Relaxed structures: R-3m RbPrSe2(10-14) on R-3m RbLaS2(10-14)

1 cell of RbPrSe2(10-14) on 1 of RbLaS2(10-14), with [1-210] along [1-210]; the film is strained by −1.9% and −3.4% in the plane and +1.3% along its normal. The learned potential PET-MAD placed the film on the substrate, for up to three pairs of terminations. DFT then relaxed up to 6 Å on each side of the interface, with the rest of the substrate held and the rest of the film rigid, and the same atoms of each slab alone.

The interface (6 La, 6 Pr, 12 Rb, 12 S and 12 Se atoms), relaxed in r2SCAN+rVV10:
48
Lattice="4.2953 0 0 0 9.0807 0 0 0 50.4" pbc="T T F"
S 0.002 1.538 7.543
Rb 2.152 7.984 7.56
La 2.146 3.347 7.842
S 0.001 5.352 7.89
S 2.147 3.536 10.631
Rb 0.001 0.945 10.792
La 4.293 5.535 10.759
S 2.145 7.466 10.963
S 0 5.57 13.682
Rb 2.148 2.986 13.887
La 2.148 7.526 13.887
S 0 0.402 14.091
S 2.148 7.601 16.798
La 0 0.477 17.003
Rb 0 5.017 17.003
S 2.148 2.433 17.207
S 0.003 0.549 19.911
La 2.15 2.508 20.118
Rb 2.152 7.052 20.127
S 0.003 4.47 20.31
S 2.152 2.587 23.016
Rb 0.004 0.003 23.226
La 0.005 4.543 23.217
S 2.152 6.495 23.477
Se 0.007 4.516 26.234
Rb 2.155 2.005 26.395
Pr 2.154 6.545 26.382
Se 0.007 8.572 26.606
Se 2.157 6.5 29.397
Rb 0.009 3.985 29.642
Pr 0.01 8.52 29.627
Se 2.157 1.469 29.844
Se 0.012 8.446 32.625
Pr 2.156 1.404 32.85
Rb 2.157 5.947 32.85
Se 0.006 3.446 33.076
Se 2.159 1.336 35.862
Pr 0.009 3.374 36.087
Rb 0.009 7.918 36.087
Se 2.154 5.416 36.313
Se 0.009 3.367 39.137
Rb 2.157 0.886 39.361
Pr 2.155 5.376 39.362
Se 0.004 7.445 39.493
Se 2.156 5.481 42.369
Pr 0.005 7.556 42.413
Se 2.153 0.376 42.814
Rb 0.01 2.94 42.777

The strained slab of R-3m RbPrSe2(10-14) alone (6 Pr, 6 Rb and 12 Se atoms), relaxed in r2SCAN+rVV10:
24
Lattice="4.2953 0 0 0 9.0807 0 0 0 30.24" pbc="T T F"
Rb 2.16 1.946 6.801
Se 0.012 4.523 6.81
Pr 2.159 6.414 7.264
Se 0.012 8.482 7.257
Se 2.158 6.506 10.141
Rb 0.011 3.972 10.255
Pr 0.011 8.577 10.256
Se 2.158 1.491 10.473
Se 0.014 8.499 13.28
Pr 2.158 1.457 13.506
Rb 2.159 6 13.506
Se 0.008 3.499 13.731
Se 2.161 1.389 16.517
Pr 0.011 3.427 16.742
Rb 0.011 7.97 16.743
Se 2.156 5.469 16.968
Se 0.011 3.42 19.792
Rb 2.159 0.939 20.017
Pr 2.156 5.429 20.017
Se 0.006 7.498 20.149
Se 2.158 5.534 23.025
Pr 0.007 7.608 23.069
Rb 0.012 2.992 23.432
Se 2.155 0.429 23.469
